Relaxed surfaces of FeV3N4 (P63/mmc)

Miller indices refer to the conventional cell with roughly a = 2.8 Å, c = 20.9 Å. A slab's termination, or an adsorbate's site, needn't be the most stable one. Unless it was free, the lattice is the bulk crystal's, which may come from another functional.

A (10-10) slab (10 Fe, 40 N and 30 V atoms, net moment 19.8 μB), relaxed in r2SCAN:
80
Lattice="2.743 0 0 0 20.8502 0 0 0 25.6457" pbc="T T F"
N 0 11.726 7.399
N 0 19.549 7.399
N 0 14.327 7.544
N 0 16.948 7.544
Fe 1.371 10.529 7.946
Fe 1.371 20.746 7.946
V 1.371 2.498 8.071
V 1.371 5.213 8.067
V 1.371 7.927 8.071
V 1.371 13.035 8.1
V 1.371 18.241 8.1
V 1.371 15.638 8.156
N 0 1.235 8.662
N 0 3.87 8.687
N 0 6.555 8.687
N 0 9.19 8.662
N 1.371 11.82 9.736
N 1.371 19.455 9.736
N 1.371 14.352 9.771
N 1.371 16.923 9.771
V 0 5.213 10.34
V 0 2.548 10.351
V 0 7.877 10.351
Fe 0 10.458 10.458
V 0 13.014 10.531
V 0 18.261 10.531
Fe 0 20.817 10.458
V 0 15.638 10.56
N 1.371 3.902 11.129
N 1.371 6.523 11.129
N 1.371 1.326 11.152
N 1.371 9.099 11.152
N 0 11.776 12.111
N 0 14.336 12.142
N 0 16.939 12.142
N 0 19.499 12.111
V 1.371 2.57 12.723
V 1.371 5.213 12.71
V 1.371 7.855 12.723
Fe 1.371 0 12.823
Fe 1.371 10.425 12.823
V 1.371 12.995 12.922
V 1.371 15.638 12.935
V 1.371 18.281 12.922
N 0 1.351 13.534
N 0 3.911 13.503
N 0 6.514 13.503
N 0 9.074 13.534
N 1.371 11.751 14.494
N 1.371 14.328 14.517
N 1.371 16.948 14.517
N 1.371 19.524 14.494
V 0 2.589 15.115
V 0 5.213 15.086
V 0 7.836 15.115
Fe 0 0.033 15.187
Fe 0 10.392 15.187
V 0 12.973 15.295
V 0 15.638 15.306
V 0 18.302 15.295
N 1.371 1.395 15.91
N 1.371 3.927 15.874
N 1.371 6.498 15.874
N 1.371 9.03 15.91
N 0 11.66 16.984
N 0 14.295 16.959
N 0 16.98 16.959
N 0 19.615 16.984
V 1.371 2.609 17.545
V 1.371 5.213 17.49
V 1.371 7.816 17.545
V 1.371 12.924 17.575
V 1.371 15.638 17.579
V 1.371 18.352 17.575
Fe 1.371 0.104 17.7
Fe 1.371 10.321 17.7
N 0 3.902 18.101
N 0 6.523 18.101
N 0 1.301 18.246
N 0 9.124 18.246

A (10-12) slab (10 Fe, 40 N and 30 V atoms, net moment 21.9 μB), relaxed in r2SCAN:
80
Lattice="2.743 0 0 0 21.3846 0 0 0 26.1407" pbc="T T F"
V 0 4.95 7.314
N 0 19.347 7.497
N 1.371 3.663 7.712
V 0 7.693 7.864
N 1.371 11.594 8.079
V 1.371 18.324 8.099
N 1.371 6.222 8.18
Fe 0 10.272 8.334
Fe 1.371 20.774 8.366
N 1.371 8.806 8.712
N 1.371 14.117 8.798
N 0 0.775 8.941
V 1.371 2.104 8.876
V 0 12.682 9.045
N 1.371 16.713 9.255
V 1.371 4.617 9.523
V 0 15.207 9.659
N 1.371 19.176 9.813
N 0 3.174 10.009
V 1.371 7.188 10.097
V 0 17.759 10.344
N 0 11.15 10.361
N 0 5.711 10.573
Fe 1.371 9.667 10.768
Fe 0 20.301 10.782
N 0 13.622 10.964
N 0 8.201 11.149
V 0 1.501 11.164
V 1.371 12.143 11.404
N 1.371 0.13 11.632
N 0 16.134 11.555
V 0 4.065 11.817
V 1.371 14.697 12.02
N 0 18.631 12.145
N 1.371 2.609 12.274
V 0 6.637 12.414
V 1.371 17.258 12.649
N 1.371 10.579 12.671
N 1.371 5.15 12.877
Fe 0 9.109 13.07
Fe 1.371 19.801 13.07
N 1.371 13.068 13.263
V 1.371 0.96 13.491
N 1.371 7.639 13.47
V 0 11.582 13.726
N 1.371 15.609 13.867
N 0 20.972 13.996
V 1.371 3.521 14.12
V 0 14.153 14.324
N 1.371 18.088 14.509
N 0 2.084 14.586
V 1.371 6.075 14.737
N 0 10.018 14.992
V 0 16.717 14.976
N 0 4.596 15.176
Fe 1.371 8.551 15.373
Fe 0 19.302 15.359
N 0 12.507 15.567
V 0 0.459 15.797
N 0 7.068 15.78
V 1.371 11.03 16.044
N 0 15.044 16.132
N 1.371 20.427 16.328
V 0 3.011 16.482
V 1.371 13.601 16.618
N 1.371 1.505 16.886
V 0 5.536 17.095
N 0 17.443 17.2
N 1.371 4.101 17.343
V 1.371 16.114 17.264
N 1.371 9.412 17.428
Fe 0 7.946 17.806
Fe 1.371 18.829 17.775
N 1.371 11.996 17.961
V 1.371 21.279 18.041
N 1.371 6.624 18.062
V 0 10.525 18.276
N 1.371 14.555 18.429
N 0 20.255 18.644
V 0 13.268 18.826

A (10-11) slab (10 Fe, 40 N and 30 V atoms, net moment 21.8 μB), relaxed in r2SCAN with the first 32 atoms held:
80
Lattice="2.743 0 0 1.3715 20.9851 0 0 0 26.7545" pbc="T T F"
N 2.743 10.971 11.123
V 1.371 4.372 11.169
N 2.743 13.525 11.414
N 2.743 0.434 11.517
V 1.371 7.001 11.468
N 2.743 16.116 11.71
N 2.743 2.987 11.808
Fe 1.371 9.551 11.759
V 1.371 12.101 12.049
N 2.743 18.669 12
N 2.743 5.578 12.103
V 1.371 14.73 12.349
N 2.743 8.132 12.394
V 1.371 17.36 12.648
Fe 1.371 19.909 12.939
V 2.743 1.474 13.229
V 2.743 4.103 13.529
N 1.371 10.702 13.484
V 2.743 6.733 13.828
N 1.371 13.256 13.775
N 1.371 0.165 13.877
Fe 2.743 9.282 14.119
N 1.371 15.847 14.07
N 1.371 2.718 14.168
V 2.743 11.832 14.409
N 1.371 18.4 14.361
N 1.371 5.309 14.463
V 2.743 14.462 14.709
N 1.371 7.863 14.754
V 2.743 17.091 15.008
Fe 2.743 19.641 15.299
V 1.371 1.205 15.589
N 2.743 18.863 7.331
V 1.371 17.892 8.032
Fe 1.371 20.331 8.076
V 2.743 1.947 8.589
N 1.371 11.163 8.819
V 2.743 4.624 8.905
N 1.371 0.632 8.983
V 2.743 7.299 9.199
N 1.371 13.766 9.218
Fe 2.743 9.895 9.271
N 1.371 3.233 9.374
N 1.371 16.409 9.355
V 2.743 12.366 9.644
N 1.371 18.909 9.641
N 1.371 5.882 9.676
N 1.371 8.493 9.91
V 2.743 14.954 9.935
V 2.743 17.582 10.324
Fe 2.743 20.173 10.546
V 1.371 1.74 10.864
V 1.371 3.832 15.882
N 2.743 10.433 15.868
N 2.743 12.976 16.135
V 1.371 6.452 16.192
N 1.371 20.908 16.231
N 2.743 15.584 16.392
N 2.743 2.457 16.51
Fe 1.371 9.006 16.491
N 2.743 5.029 16.805
V 1.371 11.566 16.789
N 2.743 18.114 16.936
V 1.371 14.192 17.046
N 2.743 7.556 17.104
V 1.371 16.776 17.356
Fe 1.371 19.417 17.789
V 2.743 0.949 18.006
V 2.743 3.564 18.266
N 1.371 10.114 18.377
N 2.743 20.543 18.516
V 2.743 6.171 18.601
N 1.371 12.763 18.576
N 1.371 2.18 18.715
N 1.371 15.372 18.72
N 1.371 4.815 19.015
Fe 2.743 8.68 18.969
V 2.743 11.334 19.066
V 2.743 14.139 19.265
N 1.371 7.422 19.414

A (10-18) slab (12 Fe, 48 N and 36 V atoms, net moment 36.1 μB), relaxed in r2SCAN:
96
Lattice="2.743 0 0 0 28.2114 0 0 0 23.9714" pbc="T T F"
N 1.371 1.038 7.061
N 0 4.16 7.308
N 1.371 7.641 7.37
N 0 11.1 7.417
V 0 2.112 7.496
N 1.371 24.271 7.523
V 1.371 5.505 7.618
Fe 1.371 12.395 7.648
V 0 9.001 7.668
V 0 22.963 7.674
Fe 1.371 26.2 7.725
V 0 15.956 7.764
V 1.371 19.442 7.799
N 0 13.995 7.898
N 1.371 17.444 7.968
N 0 20.9 7.951
N 0 27.237 8.853
N 1.371 2.496 9.063
N 0 5.967 9.068
N 1.371 9.467 9.053
V 1.371 0.429 9.154
Fe 0 24.985 9.25
V 0 3.961 9.328
Fe 0 10.931 9.345
V 1.371 7.475 9.37
V 1.371 14.34 9.35
V 1.371 21.404 9.433
V 0 17.87 9.461
N 0 22.898 9.586
N 1.371 12.373 9.711
N 0 15.855 9.724
N 1.371 19.367 9.751
N 0 0.824 10.695
N 1.371 25.535 10.739
N 1.371 4.365 10.803
N 0 7.831 10.796
V 0 26.985 10.937
V 1.371 2.321 11.042
V 0 5.86 11.13
Fe 1.371 9.289 11.134
V 0 12.757 11.123
Fe 1.371 23.394 11.086
V 1.371 16.29 11.214
V 0 19.839 11.243
N 0 10.777 11.417
N 1.371 21.298 11.423
N 1.371 14.271 11.461
N 0 17.782 11.524
N 1.371 27.439 12.448
N 0 2.739 12.511
N 0 23.923 12.548
N 1.371 6.232 12.555
V 1.371 25.383 12.729
V 0 0.72 12.758
V 1.371 4.253 12.849
Fe 0 7.721 12.837
V 1.371 11.15 12.842
V 0 14.689 12.929
Fe 0 21.827 12.885
V 1.371 18.237 13.034
N 1.371 9.179 13.175
N 0 12.645 13.169
N 0 19.687 13.233
N 1.371 16.186 13.277
N 1.371 1.155 14.248
N 0 25.854 14.22
N 0 4.637 14.26
N 1.371 22.323 14.385
V 0 23.817 14.539
V 1.371 27.352 14.51
V 0 2.67 14.621
Fe 1.371 6.079 14.626
V 0 9.535 14.602
V 1.371 13.049 14.643
Fe 1.371 20.236 14.722
V 0 16.581 14.818
N 0 7.543 14.918
N 1.371 11.043 14.903
N 0 14.514 14.908
N 1.371 17.984 15.118
N 1.371 24.321 16.02
N 0 27.778 16.003
N 1.371 3.014 16.073
V 1.371 1.054 16.207
Fe 0 19.021 16.247
V 0 25.78 16.172
Fe 0 4.615 16.324
V 1.371 8.009 16.303
V 1.371 22.259 16.297
V 0 11.505 16.354
N 0 20.95 16.448
V 1.371 14.898 16.476
N 1.371 5.91 16.554
N 0 9.369 16.602
N 1.371 12.85 16.663
N 0 15.972 16.911

A (10-13) slab (10 Fe, 40 N and 30 V atoms, net moment 27.1 μB), relaxed in r2SCAN with the first 32 atoms held:
80
Lattice="2.743 0 0 1.3715 22.0345 0 0 0 25.6006" pbc="T T F"
N 2.743 3.605 10.746
V 2.743 13.261 10.699
N 2.743 9.083 10.944
V 1.371 21.39 10.967
N 1.371 17.182 11.202
Fe 1.371 7.56 11.261
N 2.743 19.972 11.319
N 2.743 6.037 11.577
V 2.743 15.765 11.555
V 2.743 1.859 11.823
N 2.743 11.515 11.776
V 1.371 9.988 12.091
N 1.371 0.369 12.15
Fe 2.743 18.193 12.385
N 2.743 13.982 12.619
V 2.743 4.363 12.679
V 1.371 12.492 12.947
N 1.371 2.837 12.994
N 1.371 8.314 13.192
V 2.743 20.621 13.215
Fe 2.743 6.792 13.509
N 2.743 16.414 13.45
N 1.371 19.204 13.567
N 1.371 5.269 13.825
V 1.371 14.996 13.802
N 1.371 10.746 14.023
V 1.371 1.091 14.071
V 2.743 9.22 14.339
N 1.371 21.635 14.398
Fe 1.371 17.425 14.633
V 1.371 3.595 14.926
N 1.371 13.214 14.867
V 2.743 3.263 7.428
N 2.743 12.855 7.42
N 1.371 1.94 7.661
V 1.371 11.611 7.708
N 1.371 21.113 8.226
V 2.743 5.891 8.263
N 2.743 15.427 8.289
Fe 2.743 19.713 8.316
N 1.371 4.399 8.437
V 1.371 14.055 8.452
V 1.371 0.284 8.603
N 1.371 9.891 8.597
Fe 2.743 8.418 8.888
N 2.743 17.942 8.95
N 1.371 6.897 9.221
V 1.371 16.514 9.252
V 1.371 2.642 9.596
N 1.371 12.271 9.564
N 2.743 1.15 9.929
V 2.743 10.746 9.863
Fe 1.371 18.899 10.189
V 1.371 5.138 10.424
N 1.371 14.734 10.39
N 2.743 2.066 15.22
V 2.743 11.725 15.192
N 2.743 7.502 15.412
V 1.371 19.905 15.439
Fe 1.371 5.987 15.743
N 1.371 15.657 15.73
N 2.743 18.436 15.804
N 2.743 4.493 16.017
V 2.743 14.24 16.048
V 2.743 0.388 16.402
N 2.743 9.836 16.394
V 1.371 8.325 16.58
N 2.743 20.842 16.644
N 2.743 12.45 17.165
Fe 2.743 16.613 17.157
V 2.743 2.905 17.254
N 1.371 1.399 17.353
V 1.371 10.983 17.351
N 1.371 6.676 17.623
V 2.743 19.086 17.581
Fe 2.743 5.358 17.897
N 2.743 14.849 18.034
N 1.371 18.035 18.098
N 1.371 3.934 18.217
V 1.371 13.575 18.19

A (10-14) slab (10 Fe, 40 N and 30 V atoms, net moment 32.9 μB), relaxed in r2SCAN:
80
Lattice="2.743 0 0 0 22.9133 0 0 0 25.729" pbc="T T F"
N 0 12.12 7.468
V 1.371 22.025 7.519
V 1.371 10.835 7.649
N 0 20.709 7.635
N 1.371 9.029 8.388
N 0 14.646 8.524
Fe 0 18.935 8.524
N 0 0.201 8.594
V 1.371 1.705 8.561
V 1.371 13.231 8.567
Fe 0 7.45 8.651
N 1.371 6.129 8.781
N 0 17.207 9.44
N 1.371 11.348 9.545
N 0 2.803 9.589
V 1.371 4.336 9.597
V 1.371 15.63 9.564
V 0 21.24 9.619
V 0 9.798 9.689
N 1.371 19.784 9.869
N 1.371 13.757 10.548
V 0 0.78 10.638
N 0 8.058 10.634
Fe 1.371 6.573 10.735
Fe 1.371 17.952 10.683
V 0 12.243 10.76
N 1.371 22.174 10.85
N 0 5.05 10.851
N 1.371 16.131 11.504
V 0 3.228 11.716
N 0 10.405 11.692
V 0 14.687 11.776
V 1.371 20.301 11.77
N 1.371 1.674 11.863
V 1.371 8.867 11.871
N 0 18.821 11.96
N 0 12.802 12.714
N 1.371 7.098 12.754
V 1.371 22.727 12.803
Fe 0 5.546 12.864
V 1.371 11.278 12.926
Fe 0 17.003 12.864
N 1.371 3.994 12.975
N 0 21.203 13.015
N 0 15.184 13.769
V 1.371 2.225 13.858
N 1.371 9.418 13.866
N 0 0.687 14.037
V 0 7.864 14.013
V 1.371 13.705 13.959
V 0 19.318 13.953
N 1.371 17.874 14.225
N 0 6.042 14.878
N 1.371 11.832 14.879
Fe 1.371 4.519 14.994
Fe 1.371 16.053 15.046
V 0 21.762 14.969
N 0 3.034 15.095
V 0 10.312 15.091
N 1.371 20.249 15.181
N 1.371 14.222 15.86
V 0 1.294 16.04
V 1.371 6.756 16.132
N 0 8.289 16.14
V 0 12.766 16.11
V 1.371 18.376 16.165
N 1.371 22.657 16.184
N 0 16.798 16.289
N 1.371 4.963 16.948
Fe 0 3.642 17.078
N 0 10.891 17.135
V 1.371 9.387 17.168
Fe 0 15.07 17.205
N 0 19.36 17.205
V 1.371 20.774 17.162
N 1.371 2.063 17.34
V 1.371 0.257 18.08
N 0 13.296 18.094
V 1.371 11.98 18.21
N 0 21.885 18.261

A (20-23) slab (18 Fe, 72 N and 54 V atoms, net moment 38.9 μB), relaxed in r2SCAN with the first 60 atoms held:
144
Lattice="2.743 0 0 1.3715 42.305 0 0 0 26.3957" pbc="T T F"
N 2.743 13.062 11.091
V 2.743 22.282 11.06
Fe 1.371 9.076 11.213
N 2.743 5.089 11.335
V 1.371 38.175 11.366
N 2.743 15.632 11.53
V 2.743 24.89 11.506
V 1.371 11.605 11.645
N 1.371 20.938 11.634
N 2.743 7.623 11.768
N 1.371 31.481 11.829
Fe 1.371 40.704 11.798
N 2.743 18.166 11.963
V 2.743 27.498 11.951
V 1.371 14.214 12.091
N 1.371 23.471 12.067
V 2.743 0.929 12.231
N 1.371 34.014 12.262
Fe 2.743 30.028 12.384
V 1.371 16.822 12.537
N 1.371 26.042 12.506
V 2.743 3.537 12.676
N 1.371 36.585 12.701
V 2.743 32.558 12.816
N 2.743 41.89 12.804
N 1.371 28.575 12.939
N 1.371 10.128 13
Fe 1.371 19.352 12.969
V 2.743 6.146 13.122
N 1.371 39.118 13.134
N 1.371 2.119 13.237
V 2.743 35.166 13.262
N 1.371 12.662 13.432
V 1.371 21.881 13.401
Fe 2.743 8.675 13.555
N 1.371 4.689 13.677
V 2.743 37.774 13.708
V 1.371 24.49 13.847
N 1.371 15.232 13.872
V 2.743 11.205 13.987
N 2.743 20.538 13.975
N 1.371 7.223 14.11
Fe 2.743 40.304 14.14
N 2.743 31.081 14.17
N 1.371 17.765 14.305
V 1.371 27.098 14.293
V 2.743 13.814 14.433
N 2.743 23.071 14.408
V 1.371 0.529 14.572
N 2.743 33.614 14.603
Fe 1.371 29.628 14.725
N 2.743 25.642 14.847
V 2.743 16.422 14.878
V 1.371 3.137 15.018
N 2.743 36.185 15.043
N 1.371 41.49 15.146
V 1.371 32.158 15.158
N 2.743 9.728 15.341
Fe 2.743 18.952 15.311
N 2.743 28.175 15.28
N 2.743 18.621 7.314
V 1.371 17.61 7.958
V 2.743 4.115 8.145
Fe 1.371 20.044 8.142
N 1.371 10.824 8.381
V 2.743 6.897 8.508
N 1.371 39.645 8.478
N 1.371 2.853 8.617
Fe 2.743 9.522 8.755
V 1.371 22.611 8.797
N 1.371 5.449 8.915
N 1.371 13.416 8.908
N 2.743 21.277 9.119
V 2.743 38.62 9.107
N 1.371 16.054 9.194
N 1.371 8.071 9.276
V 2.743 11.991 9.256
V 1.371 25.269 9.26
Fe 2.743 41.049 9.312
N 2.743 31.82 9.541
N 1.371 18.534 9.624
V 2.743 14.565 9.691
N 2.743 23.853 9.651
V 1.371 27.925 9.703
V 1.371 1.381 9.905
Fe 1.371 30.523 9.918
N 2.743 26.482 10.1
N 2.743 34.402 10.085
N 2.743 0.036 10.19
V 2.743 17.171 10.228
V 1.371 3.935 10.36
V 1.371 32.971 10.431
N 2.743 37.053 10.353
N 2.743 29.084 10.466
Fe 2.743 19.748 10.601
N 2.743 10.552 10.672
V 1.371 6.541 10.77
N 2.743 39.544 10.789
N 2.743 2.517 10.939
V 1.371 35.548 10.865
V 1.371 5.733 15.468
N 2.743 1.72 15.562
V 1.371 34.766 15.59
V 2.743 21.522 15.71
N 2.743 38.686 15.696
N 2.743 12.247 15.769
Fe 1.371 8.267 15.901
N 2.743 4.277 16.002
V 1.371 37.328 16.05
N 2.743 14.829 16.169
V 2.743 24.132 16.248
V 1.371 10.803 16.338
N 1.371 20.146 16.302
N 2.743 6.782 16.439
Fe 1.371 39.934 16.625
V 1.371 13.408 16.747
N 1.371 22.634 16.744
V 2.743 26.71 16.685
N 1.371 30.627 16.672
N 2.743 17.313 16.916
V 2.743 0.131 16.972
N 1.371 25.28 17.029
N 1.371 33.253 17.024
V 1.371 15.965 17.202
Fe 2.743 29.177 17.192
N 1.371 35.845 17.336
V 2.743 2.731 17.378
V 2.743 31.805 17.426
N 2.743 41.024 17.413
N 1.371 27.869 17.567
N 1.371 1.322 17.748
N 1.371 9.263 17.837
Fe 1.371 18.632 17.767
V 2.743 34.583 17.804
V 2.743 5.316 17.856
V 1.371 21.064 17.977
N 1.371 3.937 18.197
N 1.371 11.892 18.192
Fe 2.743 7.8 18.359
N 1.371 14.49 18.488
V 2.743 10.44 18.599
N 2.743 20.038 18.601
N 1.371 6.52 18.737
V 2.743 13.227 18.961

A (20-21) slab (18 Fe, 72 N and 54 V atoms, net moment 37.2 μB), relaxed in r2SCAN with the first 59 atoms held:
144
Lattice="2.743 0 0 1.3715 41.768 0 0 0 26.2206" pbc="T T F"
V 2.743 28.392 10.965
Fe 2.743 30.954 11.111
V 2.743 33.517 11.257
N 1.371 21.838 11.385
V 2.743 36.159 11.408
N 1.371 24.404 11.531
N 2.743 11.384 11.583
V 2.743 38.8 11.558
N 2.743 13.95 11.729
N 1.371 27.007 11.68
Fe 2.743 41.363 11.704
N 1.371 29.573 11.826
V 1.371 2.157 11.85
N 2.743 16.554 11.877
V 1.371 4.799 12.001
N 2.743 19.12 12.023
V 1.371 7.441 12.151
Fe 1.371 10.003 12.297
V 1.371 12.565 12.443
N 2.743 0.886 12.571
V 1.371 15.207 12.594
N 2.743 3.452 12.717
V 1.371 17.849 12.744
N 2.743 32.201 12.768
N 2.743 6.056 12.865
Fe 1.371 20.411 12.89
N 2.743 34.767 12.915
N 2.743 8.621 13.012
V 1.371 22.973 13.036
N 2.743 37.37 13.063
V 1.371 25.615 13.186
N 2.743 39.936 13.209
V 1.371 28.257 13.337
Fe 1.371 30.819 13.483
V 1.371 33.382 13.629
N 2.743 21.703 13.757
V 1.371 36.023 13.779
N 2.743 24.268 13.903
V 1.371 38.665 13.93
N 1.371 11.249 13.954
N 1.371 13.815 14.1
N 2.743 26.872 14.051
Fe 1.371 41.228 14.076
V 2.743 2.022 14.222
N 1.371 16.419 14.249
N 2.743 29.438 14.197
V 2.743 4.664 14.372
N 1.371 18.985 14.395
V 2.743 7.306 14.523
Fe 2.743 9.868 14.669
V 2.743 12.43 14.815
N 1.371 0.751 14.943
V 2.743 15.072 14.965
N 1.371 3.317 15.089
V 2.743 17.714 15.116
N 1.371 32.066 15.14
N 1.371 5.92 15.237
Fe 2.743 20.276 15.262
N 1.371 34.632 15.286
N 2.743 19.054 7.351
Fe 1.371 20.56 8.01
V 1.371 18.122 8.104
N 2.743 32.394 8.088
N 2.743 35.008 8.343
V 1.371 23.185 8.375
V 1.371 25.878 8.54
N 2.743 37.649 8.494
N 2.743 40.272 8.533
Fe 1.371 31.179 8.612
V 1.371 28.571 8.684
N 2.743 21.894 8.847
V 1.371 33.683 8.838
V 1.371 36.294 9.02
N 2.743 24.514 9.087
V 1.371 38.909 9.133
N 2.743 27.179 9.237
Fe 1.371 41.42 9.192
N 1.371 11.452 9.269
N 2.743 29.806 9.325
N 1.371 14.071 9.521
N 1.371 16.715 9.509
V 2.743 2.237 9.562
V 2.743 4.924 9.726
N 1.371 19.227 9.655
Fe 2.743 10.209 9.793
V 2.743 7.608 9.869
N 1.371 0.934 10.046
V 2.743 12.695 10.025
V 2.743 15.296 10.171
N 1.371 3.556 10.272
N 1.371 6.22 10.426
V 2.743 17.941 10.41
N 1.371 32.375 10.41
N 1.371 8.844 10.499
Fe 2.743 20.54 10.492
N 1.371 34.911 10.561
V 2.743 23.105 10.659
N 1.371 37.495 10.708
V 2.743 25.749 10.815
N 1.371 40.032 10.843
N 1.371 8.448 15.374
V 2.743 22.851 15.415
N 1.371 37.24 15.396
V 2.743 25.486 15.552
V 2.743 28.117 15.713
N 1.371 39.794 15.801
Fe 2.743 30.682 15.856
V 2.743 33.252 16.01
N 1.371 21.62 16.123
V 2.743 35.889 16.127
N 1.371 24.155 16.26
V 2.743 38.484 16.291
N 1.371 26.733 16.405
N 2.743 11.013 16.468
N 2.743 13.644 16.543
N 1.371 29.271 16.558
Fe 2.743 41.138 16.584
V 1.371 1.893 16.655
N 2.743 16.313 16.696
V 1.371 4.518 16.769
V 1.371 7.133 16.949
N 2.743 18.938 16.913
V 1.371 12.252 17.096
N 2.743 0.539 17.249
Fe 1.371 9.637 17.168
V 1.371 14.944 17.239
N 2.743 3.163 17.296
N 2.743 5.807 17.446
V 1.371 17.636 17.404
N 2.743 8.422 17.695
N 2.743 31.894 17.67
N 2.743 34.547 17.733
N 2.743 37.159 17.733
Fe 1.371 20.228 17.769
V 1.371 22.742 17.835
V 1.371 25.361 17.949
V 1.371 27.98 18.133
V 1.371 33.148 18.297
V 1.371 35.959 18.347
N 2.743 21.375 18.431
Fe 1.371 30.503 18.354
N 2.743 24.006 18.475
N 2.743 26.651 18.625
N 2.743 29.275 18.873

A (0001) slab (4 Fe, 16 N and 12 V atoms, net moment 11.1 μB), relaxed in r2SCAN with the first 18 atoms held:
32
Lattice="2.743 0 0 0 4.751 0 0 0 35.4102" pbc="T T F"
N 1.371 0.792 12.527
N 0 3.167 12.527
V 0 0 13.831
V 1.371 2.376 13.831
N 1.371 0.792 15.135
N 0 3.167 15.135
V 0 0 16.477
V 1.371 2.376 16.477
N 1.371 0.792 17.705
N 0 3.167 17.705
Fe 0 0 19.044
Fe 1.371 2.376 19.044
N 0 1.584 20.382
N 1.371 3.959 20.382
V 0 0 21.61
V 1.371 2.376 21.61
N 0 1.584 22.952
N 1.371 3.959 22.952
N 1.371 3.939 7.656
Fe 0 0.141 8.499
Fe 1.371 2.44 8.665
N 1.371 0.8 9.911
N 0 3.131 9.999
V 1.371 2.368 11.207
V 0 4.75 11.178
V 1.371 2.38 24.257
V 0 4.745 24.261
N 0 1.574 25.514
N 1.371 3.973 25.594
V 0 0.043 26.878
V 1.371 2.346 26.951
N 0 1.511 27.945

A (11-20) slab (16 Fe, 64 N and 48 V atoms, net moment 37.9 μB), relaxed in r2SCAN:
128
Lattice="4.751 0 0 0 20.8502 0 0 0 24.1605" pbc="T T F"
N 3.779 1.305 7.263
N 3.779 9.12 7.263
N 0.972 11.73 7.263
N 0.972 19.545 7.263
V 2.472 2.578 7.362
N 3.81 3.921 7.398
V 2.418 5.213 7.393
N 3.81 6.504 7.398
V 2.472 7.847 7.362
V 2.279 13.003 7.362
N 0.941 14.346 7.398
V 2.333 15.638 7.393
N 0.941 16.929 7.398
V 2.279 18.272 7.362
Fe 2.376 0 7.458
Fe 2.376 10.425 7.458
Fe 0 0 8.389
Fe 0 10.425 8.389
N 1.497 1.389 8.564
V 4.662 2.575 8.631
N 1.502 3.915 8.644
V 4.67 5.213 8.649
N 1.502 6.51 8.644
V 4.662 7.85 8.631
N 1.497 9.036 8.564
N 3.254 11.814 8.564
V 0.089 13 8.631
N 3.249 14.34 8.644
V 0.081 15.638 8.649
N 3.249 16.935 8.644
V 0.089 18.276 8.631
N 3.254 19.461 8.564
Fe 2.376 0 10.029
N 3.907 1.354 10.014
V 2.321 2.577 10.014
N 3.903 3.908 10.042
V 2.31 5.213 10.037
N 3.903 6.517 10.042
V 2.321 7.848 10.014
N 3.907 9.071 10.014
Fe 2.376 10.425 10.029
N 0.844 11.779 10.014
V 2.43 13.003 10.014
N 0.848 14.333 10.042
V 2.441 15.638 10.037
N 0.848 16.942 10.042
V 2.43 18.273 10.014
N 0.844 19.496 10.014
Fe 0 0 11.396
N 1.551 1.355 11.389
V 4.704 2.567 11.382
N 1.531 3.911 11.396
V 4.696 5.213 11.395
N 1.531 6.514 11.396
V 4.704 7.858 11.382
N 1.551 9.071 11.389
Fe 0 10.425 11.396
N 3.2 11.78 11.389
V 0.047 12.992 11.382
N 3.22 14.336 11.396
V 0.055 15.638 11.395
N 3.22 16.94 11.396
V 0.047 18.283 11.382
N 3.2 19.496 11.389
Fe 2.376 0 12.765
N 3.926 1.355 12.771
V 2.328 2.567 12.778
N 3.906 3.911 12.764
V 2.321 5.213 12.765
N 3.906 6.514 12.764
V 2.328 7.858 12.778
N 3.926 9.071 12.771
Fe 2.376 10.425 12.765
N 0.825 11.78 12.771
V 2.423 12.992 12.778
N 0.845 14.336 12.764
V 2.43 15.638 12.765
N 0.845 16.94 12.764
V 2.423 18.283 12.778
N 0.825 19.496 12.771
Fe 0 0 14.131
N 1.531 1.354 14.146
V 4.696 2.577 14.147
N 1.527 3.908 14.119
V 4.686 5.213 14.124
N 1.527 6.517 14.119
V 4.696 7.848 14.147
N 1.531 9.071 14.146
Fe 0 10.425 14.131
N 3.22 11.779 14.146
V 0.055 13.003 14.147
N 3.224 14.333 14.119
V 0.065 15.638 14.124
N 3.224 16.942 14.119
V 0.055 18.273 14.147
N 3.22 19.496 14.146
V 2.287 2.575 15.53
N 3.877 3.915 15.516
V 2.295 5.213 15.512
N 3.877 6.51 15.516
V 2.287 7.85 15.53
V 2.464 13 15.53
N 0.874 14.34 15.516
V 2.456 15.638 15.512
N 0.874 16.935 15.516
V 2.464 18.276 15.53
N 3.872 1.389 15.597
N 3.872 9.036 15.597
N 0.879 11.814 15.597
N 0.879 19.461 15.597
Fe 2.376 0 15.771
Fe 2.376 10.425 15.771
Fe 0 0 16.703
Fe 0 10.425 16.703
V 0.096 2.578 16.798
N 1.434 3.921 16.762
V 0.043 5.213 16.768
N 1.434 6.504 16.762
V 0.096 7.847 16.798
V 4.655 13.003 16.798
N 3.317 14.346 16.762
V 4.708 15.638 16.768
N 3.317 16.929 16.762
V 4.655 18.272 16.798
N 1.403 1.305 16.897
N 1.403 9.12 16.897
N 3.348 11.73 16.897
N 3.348 19.545 16.897
